Relaxed structures: amorphous SiO2/HfO2 with an oxide layer of 75% Nb and 25% U

Each slab has the added oxide between SiO2 below and HfO2 above. Learned potentials melted, quenched and relaxed it. DFT then relaxed only its middle, for up to 12 steps.

A slab (Hf24Nb6O117Si24U2), relaxed in r2SCAN:
173
Lattice="10.5 0 0 0 10.5 0 0 0 30" pbc="T T F"
O 7.251 0.693 5.314
O 0.292 7.362 5.344
O 4.544 0.043 5.397
O 9.718 9.804 5.429
O 3.735 7.748 5.539
O 1.915 9.595 5.469
O 5.562 2.706 5.787
O 0.119 4.393 5.762
Si 0.486 8.895 5.914
Si 3.477 9.357 5.919
Si 8.717 0.44 6.045
Si 5.759 1.071 5.951
O 9.642 1.796 6.044
O 4.323 5.068 6.044
Si 0.344 5.976 6.241
Si 3.5 6.407 6.501
Si 5.507 4.121 6.659
O 1.92 6.02 6.718
Si 10.071 3.192 6.756
O 6.832 5.11 6.791
O 9.479 6.137 7.17
O 5.866 0.78 7.547
O 8.721 3.647 7.521
O 0.529 8.757 7.548
O 3.595 9.379 7.548
O 8.28 10.356 7.517
Si 8.234 5.179 7.658
O 4.152 6.838 7.928
O 6.113 8.684 7.933
O 0.654 3.058 7.972
O 5.189 3.599 8.167
Si 6.819 10.139 8.2
Si 4.563 8.34 8.352
O 0.574 0.648 8.544
Si 0.458 9.596 8.92
O 7.86 6.005 8.972
Si 0.507 2.089 9.26
Si 5.761 3.502 9.671
O 1.8 9.229 9.772
O 6.831 10.345 9.798
O 7.169 2.691 9.865
O 4.495 8.359 9.944
O 9.744 9.18 9.991
O 9.667 2.174 10.164
O 1.732 2.358 10.244
O 6.049 4.933 10.403
O 4.649 2.742 10.515
Si 7.53 5.599 10.479
Si 8.439 2.943 10.876
O 8.71 4.542 10.861
Si 1.889 8.863 11.339
Si 6.769 10.309 11.405
O 7.582 6.82 11.503
O 1.777 7.252 11.525
Si 4.592 8.349 11.543
Si 9.618 9.338 11.635
Si 2.033 2.734 11.771
O 2.39 4.348 11.786
O 8.327 10.302 11.899
O 5.868 0.989 12.039
Si 4.768 2.171 12.022
O 6.012 8.979 11.965
O 3.319 9.262 12.015
O 0.672 9.711 12.073
O 4.384 6.852 12.177
O 3.226 1.756 12.267
O 8.128 2.569 12.425
Nb 2.777 5.957 12.671
O 0.802 2.486 12.788
O 9.405 8.171 12.779
O 5.122 3.308 13.106
Nb 8.063 6.769 13.383
O 7.885 4.954 13.47
O 1.51 6.968 13.952
O 3.331 5.199 14.243
Nb 7.928 3.157 14.296
O 6.558 7.315 14.312
Nb 1.051 2.172 14.692
O 0.553 0.263 14.802
O 9.234 1.98 14.778
O 2.815 2.449 14.832
O 9.453 6.629 14.768
U 0.479 8.219 14.944
Hf 4.521 3.687 14.985
O 6.391 2.378 15.075
O 0.578 4.147 15.06
O 5.66 5.177 15.624
O 2.358 8.876 15.59
Si 6.002 6.737 15.779
O 8.505 4.224 15.883
O 4.734 10.14 15.86
O 4.623 7.533 16.136
O 9.677 9.037 16.094
Nb 10.134 5.084 16.333
Hf 9.612 0.563 16.357
Si 3.768 8.9 16.367
O 7.604 0.561 16.556
Nb 5.8 1.012 16.579
O 0.566 2.017 16.627
O 4.566 2.493 16.757
O 0.563 6.89 16.756
O 7.196 7.13 16.772
O 0.291 4.259 17.823
O 3.471 8.95 17.934
O 10.053 0.443 18.299
O 5.483 0.682 18.398
O 9.206 5.952 18.479
Hf 0.855 2.317 18.639
O 2.572 3.597 18.557
O 2.474 1.044 18.688
O 5.695 6.073 18.714
Hf 7.534 7.136 18.726
O 5.941 3.308 18.884
O 2.407 6.522 18.863
Hf 0.406 7.217 18.859
Hf 4.182 2.413 18.95
O 9.286 2.711 19.134
Hf 4.262 7.472 19.126
O 9.083 8.417 19.216
O 6.179 8.58 19.179
O 0.96 8.91 19.822
Hf 9.563 10.181 20.069
U 9.317 4.315 20.193
Hf 5.853 4.708 20.234
Hf 2.426 4.892 20.156
Hf 2.442 10.209 20.161
Hf 5.812 10.217 20.206
O 0.779 3.589 20.413
O 7.695 0.399 20.535
O 4.044 8.963 20.481
O 4.218 1.024 20.643
O 4.064 3.704 20.556
O 0.505 6.106 20.567
O 7.579 6.143 20.591
O 0.682 0.898 20.651
O 4.136 6.193 20.729
O 7.638 3.637 20.825
O 2.4 5.013 22.324
O 5.9 5.011 22.322
O 9.397 5.013 22.325
O 2.401 10.264 22.321
O 5.898 10.26 22.323
O 9.397 10.263 22.32
O 2.4 2.29 22.517
O 5.899 2.287 22.517
O 9.399 2.289 22.516
O 2.398 7.538 22.515
O 5.899 7.535 22.517
O 9.398 7.538 22.516
Hf 0.649 1.175 22.804
Hf 4.148 1.172 22.808
Hf 7.648 1.172 22.807
Hf 0.648 6.423 22.808
Hf 4.148 6.422 22.805
Hf 7.648 6.422 22.808
Hf 2.4 3.758 23.908
Hf 5.9 3.757 23.906
Hf 9.399 3.758 23.907
Hf 2.4 9.008 23.904
Hf 5.899 9.006 23.906
Hf 9.399 9.008 23.904
O 0.649 2.61 24.332
O 4.149 2.608 24.334
O 7.65 2.608 24.333
O 4.15 5.049 24.279
O 7.646 5.049 24.28
O 0.649 5.051 24.281
O 0.649 7.861 24.332
O 4.148 7.858 24.33
O 7.649 7.858 24.333
O 0.648 10.301 24.273
O 4.148 10.299 24.28
O 7.649 10.299 24.279

A slab (Hf24Nb6O117Si24U2), relaxed in r2SCAN:
173
Lattice="10.5 0 0 0 10.5 0 0 0 30" pbc="T T F"
O 6.674 5.241 5.271
O 9.338 4.465 5.411
O 5.724 2.921 5.515
O 8.583 6.984 5.5
O 5.652 0.36 5.644
O 3.814 4.537 5.726
O 0.122 8.522 5.742
O 7.84 9.416 5.739
O 0.932 2.723 5.787
Si 8.158 5.497 5.9
O 5.369 8.294 5.891
O 1.144 0.239 5.985
Si 5.435 4.437 5.97
O 3.397 1.702 6.078
O 3.029 6.829 6.107
Si 9.041 8.372 6.157
Si 5.002 1.686 6.261
Si 6.322 9.556 6.305
Si 0.051 3.935 6.365
Si 1.845 1.586 6.488
O 1.177 5.092 6.587
O 2.973 9.179 6.632
Si 1.333 9.261 6.589
Si 2.759 5.348 6.689
Si 4.019 7.942 6.723
O 5.596 4.886 7.532
O 8.157 5.403 7.528
O 5.412 1.902 7.806
O 9.838 3.473 7.76
O 8.956 8.503 7.778
O 6.14 9.698 7.923
O 1.737 1.59 8.107
O 0.969 8.95 8.146
O 4.577 7.365 8.159
O 3.217 5.222 8.271
Si 8.679 4.283 8.578
Si 4.744 5.787 8.585
O 9.903 0.354 8.841
Si 9.995 9.21 8.791
O 7.448 3.324 9.036
Si 6.23 2.274 9.165
Si 0.795 1.129 9.352
Si 5.842 10.047 9.458
O 6.75 0.859 9.737
O 4.248 10.209 9.728
O 9.205 4.981 9.916
O 5.134 5.739 10.114
O 10.192 8.438 10.19
O 1.71 0.212 10.311
O 5.201 2.762 10.331
O 0.355 2.319 10.352
O 2.503 8.283 10.418
O 6.367 8.951 10.497
O 0.934 6.138 10.629
Si 3 9.824 10.699
Si 1.047 7.74 10.85
Si 10.122 5.347 11.181
Si 5.572 5.812 11.665
Si 10.479 2.482 11.924
Si 5.49 3.025 11.902
O 6.663 6.921 11.917
O 6.301 4.428 12.019
Si 6.732 8.515 11.993
O 0.008 4.086 12.094
O 9.354 6.335 12.219
O 9.091 1.724 12.316
O 3.348 10.014 12.258
O 0.831 8.056 12.42
O 8.259 8.934 12.371
O 4.063 3.295 12.68
O 4.323 5.976 12.722
O 6.418 2.047 12.763
O 0.816 1.83 13.191
Nb 9.621 7.899 13.249
O 5.777 8.994 13.228
Nb 9.735 1.007 14.042
O 10.126 9.737 13.961
Nb 4.019 4.623 14.071
Hf 3.917 9.599 14.098
O 7.775 0.295 14.441
O 4.918 0.947 14.417
O 8.062 7.381 14.499
O 2.564 8.238 14.592
U 6.508 1.93 14.883
O 8.501 2.668 14.918
O 2.371 4.314 14.87
O 5.358 3.668 14.992
O 0.081 7.282 14.99
Hf 7.04 9.029 15.146
O 4.478 6.021 15.531
Si 1.434 7.943 15.681
O 5.121 8.749 15.749
O 3.196 0.006 15.941
O 10.33 1.227 15.888
O 10.09 4.856 16.37
Hf 8.9 6.856 16.369
O 6.145 0.435 16.609
O 1.968 6.674 16.647
O 0.987 9.164 16.61
Hf 1.549 4.56 16.662
O 8.116 8.703 16.663
Hf 9.364 2.945 16.805
O 7.353 5.91 16.99
Hf 1.496 0.583 17.1
O 7.25 2.877 17.176
Nb 3.964 6.417 17.226
O 1.03 2.783 17.276
Nb 4.65 10.017 17.275
O 3.14 4.801 18
O 3.902 8.182 18.004
O 3.421 0.829 18.226
O 9.193 7.129 18.371
O 9.029 1.626 18.453
O 5.239 5.989 18.568
O 8.88 4.267 18.69
O 0.866 0.252 18.874
Hf 7.402 6.044 18.981
Nb 7.44 2.697 19.071
O 5.365 9.856 19.053
O 6.069 1.679 19.669
O 6.466 4.3 19.824
O 0.77 5.895 19.793
O 6.577 7.591 19.943
O 1.423 8.453 19.941
Hf 4.27 0.887 20.081
Hf 10.103 1.035 20.117
Hf 4.447 4.56 20.057
U 10.278 7.751 20.063
Hf 4.708 8.041 20.07
O 0.725 2.703 20.288
Hf 10.179 4.32 20.272
O 3.644 2.786 20.574
O 9.245 9.641 20.587
O 8.632 2.639 20.716
O 8.808 6.154 20.694
O 3.685 6.27 20.665
O 3.592 9.642 20.774
O 4.754 0.933 22.326
O 10.006 0.942 22.33
O 4.748 4.436 22.321
O 9.999 4.45 22.327
O 4.756 7.932 22.329
O 10.008 7.956 22.338
O 2.225 0.94 22.523
O 7.475 0.94 22.526
O 2.219 4.439 22.514
O 7.471 4.446 22.521
O 2.226 7.942 22.526
O 7.477 7.944 22.533
Hf 3.335 2.69 22.803
Hf 8.585 2.695 22.807
Hf 3.339 6.189 22.804
Hf 8.589 6.194 22.817
Hf 3.341 9.69 22.809
Hf 8.593 9.695 22.821
Hf 0.752 0.943 23.915
Hf 6.001 0.938 23.914
Hf 0.751 4.443 23.91
Hf 5.997 4.439 23.909
Hf 0.757 7.944 23.921
Hf 6.002 7.937 23.917
O 1.895 2.694 24.332
O 4.7 2.69 24.279
O 7.142 2.691 24.332
O 9.951 2.702 24.281
O 1.901 6.189 24.332
O 4.704 6.182 24.282
O 7.147 6.188 24.341
O 9.958 6.199 24.291
O 1.9 9.695 24.338
O 4.705 9.686 24.287
O 7.147 9.691 24.343
O 9.957 9.702 24.301

A slab (Hf24Nb6O117Si24U2), relaxed in r2SCAN:
173
Lattice="10.5 0 0 0 10.5 0 0 0 30" pbc="T T F"
O 9.456 5.36 5.293
O 6.75 5.894 5.315
O 4.896 7.964 5.289
O 4.37 0.25 5.59
O 0.571 7.324 5.59
O 1.628 4.806 5.676
O 4.18 5.397 5.747
O 2.514 9.02 5.691
Si 5.356 6.507 5.908
O 3.513 2.834 6.035
Si 0.357 5.767 6.029
Si 4.083 9.208 6.014
O 0.042 10.028 6.044
O 6.089 2.103 6.056
Si 8.049 5.33 6.12
Si 3.06 4.377 6.348
Si 1.043 8.726 6.25
Si 4.574 1.642 6.408
O 7.927 3.803 6.628
O 8.487 1.21 6.825
Si 7.349 2.369 7.037
Si 9.803 0.37 7.248
O 8.207 6.273 7.441
O 5.62 6.753 7.491
O 0.142 5.611 7.649
O 4.476 9.098 7.594
O 1.114 8.47 7.842
O 4.504 1.344 8.012
O 0.369 1.413 7.952
O 2.906 4.525 7.971
Si 4.758 7.742 8.428
O 9.441 9.755 8.376
O 6.78 2.412 8.573
Si 9.351 6.058 8.555
O 3.315 7.041 8.595
Si 0.017 8.71 9
Si 5.629 1.481 9.203
Si 2.875 5.585 9.174
O 9.714 7.389 9.353
Si 10.37 1.774 9.549
O 9.589 3.176 9.543
O 8.435 5.323 9.622
O 6.525 0.193 9.733
O 1.415 5.41 9.867
O 5.373 7.725 9.942
O 9.188 0.859 10.277
O 1.251 1.931 10.413
O 3.94 5.478 10.423
O 0.803 9.01 10.432
O 5.142 2.34 10.492
Si 8.8 4.138 10.593
Si 7.728 0.365 10.868
Si 4.41 6.962 11.036
O 3.13 7.949 11.125
O 7.418 3.766 11.296
Si 0.915 5.255 11.404
O 9.929 4.685 11.621
Si 1.615 8.209 11.626
Si 6.205 2.756 11.683
O 7.969 9.548 11.786
Si 1.475 2.432 11.95
O 7.068 1.405 11.955
O 0.984 6.735 11.998
O 1.904 4.071 12.051
O 4.904 6.531 12.508
O 0.046 2.224 12.647
O 2.623 1.646 12.772
O 5.319 3.414 12.851
O 1.741 8.884 13.078
Si 8.047 9.719 13.42
U 4.021 4.911 13.639
O 9.02 0.422 13.841
O 8.639 8.358 14.103
O 6.541 9.864 14.058
Si 2.771 1.782 14.41
Nb 9.849 2.146 14.439
O 2.449 6.294 14.457
O 3.066 3.379 14.637
O 8.144 2.917 14.814
Nb 2.33 8.131 14.802
O 4.005 8.874 14.755
O 0.261 3.74 14.867
O 4.08 1.026 14.985
O 5.086 5.355 15.006
O 1.377 1.25 15.077
O 0.736 8.896 15.491
Nb 5.337 10.203 15.488
Nb 8.779 7.931 15.933
O 9.805 6.395 16.036
O 6.703 0.89 16.294
O 9.589 1.385 16.26
Hf 0.402 4.814 16.542
Nb 7.732 2.441 16.629
O 7.086 7.912 16.57
Hf 0.503 0.025 16.655
O 2.631 7.787 16.927
O 6.372 3.526 17.146
O 5.058 9.429 17.147
O 9.381 3.754 17.17
O 9.387 9.233 17.16
O 2.266 4.103 17.254
O 2.438 10.353 17.389
O 0.361 5.357 18.59
Hf 6.271 8.545 18.643
U 2.93 8.841 18.567
O 0.182 0.19 18.662
O 7.98 2.22 18.758
O 4.518 7.388 18.772
O 4.202 2.29 18.861
Nb 2.747 3.638 18.949
O 4.45 4.756 18.891
O 8.055 7.493 18.913
O 0.874 8.038 19.022
O 0.941 2.716 19.064
O 7.782 4.758 19.068
Hf 6.088 3.626 19.191
Hf 9.593 3.809 19.236
Hf 9.521 8.997 19.31
O 7.586 9.983 19.279
O 4.884 9.865 19.586
O 2.467 10.358 20.162
O 2.466 5.038 20.292
Hf 0.822 6.404 20.321
Hf 4.197 1.004 20.427
Hf 0.829 1.117 20.366
Hf 8 1.053 20.426
Hf 4.383 6.186 20.411
Hf 7.845 6.205 20.468
O 6.119 2.079 20.746
O 9.566 2.397 20.841
O 6.061 4.989 20.785
O 9.664 5.138 20.777
O 2.709 7.518 20.794
O 6.141 7.576 20.751
O 9.64 10.36 20.841
O 2.613 2.321 20.896
O 9.619 7.642 20.898
O 0.863 1.195 22.524
O 4.373 1.195 22.526
O 7.863 1.193 22.529
O 0.863 6.445 22.525
O 4.37 6.446 22.527
O 7.863 6.442 22.528
O 0.862 3.718 22.717
O 4.365 3.72 22.719
O 7.862 3.718 22.725
O 0.864 8.969 22.717
O 4.367 8.97 22.72
O 7.865 8.968 22.722
Hf 2.615 2.606 23.008
Hf 6.113 2.602 23.014
Hf 9.612 2.603 23.011
Hf 2.615 7.855 23.008
Hf 6.116 7.853 23.012
Hf 9.613 7.854 23.01
Hf 0.864 5.189 24.106
Hf 4.365 5.189 24.109
Hf 7.863 5.189 24.112
Hf 0.866 10.439 24.107
Hf 4.368 10.439 24.109
Hf 7.866 10.438 24.111
O 2.616 1.232 24.477
O 6.115 1.229 24.487
O 9.614 1.231 24.484
O 2.612 4.042 24.532
O 6.111 4.039 24.539
O 9.615 4.041 24.536
O 2.613 6.482 24.478
O 6.114 6.479 24.485
O 9.612 6.481 24.483
O 2.615 9.292 24.534
O 6.116 9.288 24.538
O 9.617 9.291 24.535

A slab (Hf24Nb6O117Si24U2), relaxed in r2SCAN:
173
Lattice="10.5 0 0 0 10.5 0 0 0 30" pbc="T T F"
O 3.771 7.743 5.296
O 9.585 5.311 5.4
O 9.465 2.635 5.523
O 9.933 0.17 5.574
O 1.26 6.575 5.573
O 5.697 9.625 5.577
O 1.648 9.165 5.674
O 7.476 1.032 5.937
Si 2.315 7.725 5.992
O 9.752 8.157 5.953
Si 10.224 6.617 6.138
O 6.062 6.858 6.067
Si 5.131 8.196 6.083
Si 9.016 1.282 6.291
O 4.958 1.707 6.274
Si 9.757 3.975 6.328
Si 0.182 9.459 6.29
Si 6.038 0.501 6.4
O 5.662 4.224 6.642
O 0.708 3.971 7.045
Si 4.71 3.021 7.212
O 3.136 3.356 7.24
Si 5.891 5.716 7.242
O 8.655 4.036 7.517
O 2.402 7.455 7.603
O 9.818 6.382 7.709
O 4.741 8.423 7.654
O 9.345 1.273 7.911
O 0.458 9.829 7.866
O 6.136 0.165 7.959
Si 1.774 3.389 8.11
O 4.539 5.926 8.133
O 7.151 5.95 8.23
Si 8.667 5.42 8.35
Si 3.788 7.325 8.41
O 1.317 1.88 8.541
Si 0.189 0.711 8.7
O 5.104 2.772 8.756
O 2.12 4.46 9.272
Si 5.526 0.06 9.48
O 9.243 5.031 9.853
O 3.89 10.485 9.883
O 3.739 7.63 9.956
O 6.074 9.149 10.041
O 10.287 0.338 10.212
Si 5.004 2.632 10.361
O 5.903 1.28 10.518
O 3.39 2.674 10.724
Si 2.433 4.012 10.806
Si 5.034 8.152 10.78
O 5.938 6.89 11.128
Si 10.046 4.69 11.239
O 1.787 9.572 11.183
O 0.907 3.754 11.284
O 5.615 3.769 11.355
Si 3.283 10.115 11.389
Si 0.256 9.974 11.509
O 3.358 5.087 11.642
O 9.91 8.619 11.787
O 0.125 6.067 11.897
O 4.275 8.928 11.989
O 9.028 3.867 12.208
O 8.242 6.611 12.337
Si 4.726 4.617 12.433
Si 6.684 6.822 12.555
Si 9.74 7.225 12.606
O 3.313 0.599 12.676
O 0.103 0.412 12.818
O 5.732 5.659 13.221
O 6.634 8.267 13.3
O 4.119 3.727 13.659
Si 9.148 3.664 13.813
O 5.571 0.261 14.178
O 0.11 3.074 14.238
O 10.028 7.374 14.194
O 8.268 2.417 14.407
O 8.739 5.065 14.5
O 2.286 8.925 14.524
O 8.444 10.337 14.483
U 3.681 10.326 14.642
U 10.312 1.03 14.779
Nb 6.92 9.359 14.815
O 1.719 1.026 14.962
Nb 4.465 3.387 15.48
O 5.074 8.696 15.455
O 6.261 3.44 15.617
Nb 9.015 6.484 15.766
O 7.718 7.891 15.779
O 4.028 1.672 15.873
Nb 7.498 2.033 16.327
O 0.039 9.926 16.325
Hf 1.445 8.441 16.406
O 6.771 0.314 16.604
O 9.381 1.635 16.665
O 3.06 9.822 16.746
O 3.778 4.524 16.763
O 10.468 7.086 16.833
O 2.882 6.997 16.933
O 8.848 5.15 17.066
O 6.19 6.246 17.229
Hf 4.769 7.659 17.161
O 1.038 4.53 17.439
O 7.072 2.545 17.983
Nb 2.492 5.214 18.116
O 1.31 9.055 18.388
O 5.038 9.227 18.433
O 8.238 9.44 18.416
Hf 10.03 10.426 18.356
Hf 3.054 0.11 18.627
O 1.314 1.214 18.754
O 4.719 1.295 18.829
Hf 9.851 5.617 18.788
O 8.26 6.97 18.846
Hf 6.705 0.319 18.868
Nb 6.546 5.824 19.047
O 4.627 6.757 19.027
O 1.325 6.418 19.1
O 8.609 1.172 19.169
O 2.86 3.886 19.503
O 5.516 4.336 19.486
O 8.046 4.663 19.626
O 10.332 3.904 19.765
O 10.129 9.431 20.194
O 3.058 9.472 20.231
Hf 1.299 2.613 20.271
Hf 4.715 2.735 20.259
Hf 8.495 2.804 20.297
Hf 1.328 8.071 20.312
Hf 8.368 8.378 20.271
Hf 4.743 8.254 20.378
O 6.59 9.539 20.456
O 6.57 1.874 20.681
O 6.521 6.937 20.734
O 3.048 1.667 20.836
O 10.021 6.924 20.759
O 10.132 1.718 20.938
O 3.059 7.087 20.936
O 4.82 2.887 22.445
O 8.319 2.888 22.448
O 1.315 2.888 22.451
O 1.319 8.139 22.461
O 4.821 8.14 22.461
O 8.323 8.142 22.462
O 1.319 0.361 22.648
O 4.819 0.36 22.648
O 1.321 5.613 22.649
O 4.821 5.613 22.644
O 8.32 5.616 22.65
O 8.319 0.361 22.655
Hf 3.069 1.477 22.931
Hf 6.569 1.476 22.933
Hf 10.068 1.479 22.937
Hf 3.071 6.73 22.942
Hf 6.57 6.731 22.941
Hf 10.071 6.731 22.943
Hf 1.319 4.142 24.035
Hf 4.819 4.14 24.03
Hf 8.318 4.14 24.033
Hf 1.319 9.395 24.044
Hf 4.819 9.394 24.045
Hf 8.319 9.393 24.048
O 3.07 2.849 24.4
O 6.568 2.846 24.402
O 10.066 2.848 24.408
O 3.069 8.101 24.415
O 6.571 8.098 24.417
O 10.072 8.101 24.418
O 3.069 0.044 24.466
O 6.566 0.042 24.469
O 10.07 0.043 24.47
O 3.071 5.289 24.463
O 6.567 5.287 24.462
O 10.069 5.289 24.463

A slab (Hf24Nb6O117Si24U2), relaxed in r2SCAN:
173
Lattice="10.5 0 0 0 10.5 0 0 0 30" pbc="T T F"
O 0.125 0.099 5.23
O 0.422 7.996 5.288
O 2.744 9.601 5.437
O 8.546 9.056 5.534
O 8.246 1.367 5.655
Si 1.164 9.407 5.696
O 7.656 3.997 5.839
O 8.871 6.288 5.798
Si 9.131 0.048 5.937
Si 9.46 7.758 6.018
O 4.395 0.877 6.387
O 6.388 6.367 6.374
O 4.925 8.612 6.452
Si 7.792 2.586 6.644
Si 7.702 5.45 6.573
Si 3.871 9.848 6.622
O 3.899 6.18 7.095
Si 5.206 7.167 7.135
O 3.931 3.467 7.198
O 6.352 2.299 7.298
O 1.158 9.436 7.308
Si 4.771 2.083 7.43
O 9.299 10.493 7.566
O 9.624 7.905 7.653
O 8.867 2.793 7.856
Si 3.706 4.853 8.03
Si 10.282 9.322 8.114
O 7.91 5.144 8.179
O 3.472 9.816 8.21
O 10.3 4.502 8.682
O 2.251 5.004 8.729
O 5.641 7.363 8.7
O 4.45 1.598 8.943
Si 8.786 3.986 8.966
O 4.815 4.935 9.222
Si 3.995 0.17 9.513
Si 1.074 4.388 9.619
O 10.353 9.244 9.719
Si 5.134 6.375 9.911
O 1.449 2.85 9.977
O 5.148 9.943 10.407
O 2.865 0.624 10.546
O 8.572 4.002 10.546
O 3.735 6.968 10.504
Si 1.753 1.676 11.034
O 0.515 5.155 10.974
O 6.168 6.147 11.12
O 0.49 0.691 11.224
O 1.904 8.737 11.212
Si 0.499 9.561 11.157
Si 9.45 5.084 11.451
O 8.714 6.529 11.491
Si 3.057 7.742 11.746
O 6.868 8.511 11.851
Si 5.526 9.418 11.904
Si 7.233 6.935 12.068
O 2.192 2.373 12.425
O 4.246 8.59 12.479
O 10.232 9.134 12.541
O 2.426 6.695 12.807
O 9.367 4.42 12.897
O 5.835 0.113 12.959
O 7.142 6.539 13.637
O 1.503 0.173 13.807
Si 0.397 9.482 13.992
Si 5.571 0.903 14.323
O 6.332 2.343 14.264
Si 10.038 4.438 14.345
Si 1.804 6.71 14.298
U 2.091 2.035 14.47
O 0.265 3.011 14.535
O 3.184 3.709 14.506
O 0.615 5.624 14.464
O 3.979 1.047 14.648
O 1.14 8.163 14.581
O 9.863 10.063 15.069
O 8.691 4.502 15.326
O 3.046 6.505 15.353
O 5.91 4.68 15.617
Nb 7.119 6.372 15.625
O 8.639 1.668 15.658
Nb 7.436 2.998 15.672
O 5.982 0.293 15.791
O 8.828 7.369 15.886
O 5.717 7.563 15.97
Hf 3.965 4.397 16.232
O 1.413 1.24 16.389
O 1.912 3.85 16.735
O 3.528 9.576 16.653
Nb 9.913 0.474 16.783
Hf 3.943 7.619 16.829
O 4.142 2.509 16.945
Nb 4.49 0.63 17.019
O 0.837 6.515 17.17
O 0.639 9.274 17.178
Nb 10.035 7.753 17.294
O 6.95 2.666 17.437
O 7.318 5.903 17.391
O 8.587 9.889 17.516
O 9.982 2.413 17.564
O 3.731 5.812 17.71
U 1.315 2.777 18.248
O 5.624 0.277 18.453
O 0.309 0.551 18.784
O 3.086 0.731 18.846
O 0.404 4.598 18.807
O 3.234 8.021 18.832
O 8.711 7.674 18.899
O 6.016 7.837 18.936
Hf 1.896 6.012 19.116
O 2.809 4.042 19.221
O 5.85 4.328 19.158
O 8.34 4.304 19.226
O 0.766 7.811 19.223
Hf 7.219 9.515 19.195
Hf 1.754 9.617 19.268
O 8.013 0.982 19.368
Nb 7.191 2.775 19.359
Hf 7.06 6.038 19.378
O 0.386 2.558 20.379
Hf 4.359 0.779 20.517
O 5.734 2.327 20.508
Hf 4.346 4.264 20.547
Hf 4.562 7.869 20.497
Hf 9.707 0.859 20.555
Hf 9.843 4.35 20.6
Hf 9.858 7.776 20.666
O 5.668 9.637 20.696
O 0.487 6.01 20.841
O 3.13 6.097 20.83
O 5.596 6.135 20.813
O 0.411 9.667 20.837
O 8.38 9.443 20.904
O 8.402 6.139 21.015
O 3.084 9.57 20.953
O 3.308 2.492 21.113
O 8.421 2.659 21.07
O 4.289 0.815 22.671
O 9.541 0.816 22.682
O 4.289 4.322 22.676
O 9.541 4.319 22.683
O 4.289 7.814 22.673
O 9.542 7.813 22.682
O 1.762 0.815 22.869
O 7.014 0.816 22.872
O 1.76 4.319 22.863
O 7.015 4.317 22.873
O 1.759 7.812 22.869
O 7.013 7.816 22.875
Hf 2.878 2.567 23.15
Hf 8.132 2.566 23.163
Hf 2.88 6.066 23.155
Hf 8.131 6.068 23.166
Hf 2.877 9.564 23.152
Hf 8.129 9.566 23.165
Hf 0.297 0.814 24.263
Hf 5.54 0.815 24.257
Hf 0.297 4.315 24.264
Hf 5.543 4.316 24.26
Hf 0.295 7.813 24.267
Hf 5.539 7.815 24.261
O 4.247 2.567 24.625
O 9.501 2.566 24.637
O 4.245 6.075 24.634
O 9.499 6.072 24.643
O 4.246 9.567 24.625
O 9.502 9.567 24.636
O 1.444 2.568 24.68
O 6.688 2.566 24.684
O 1.444 6.061 24.687
O 6.687 6.064 24.688
O 1.445 9.563 24.686
O 6.688 9.566 24.688
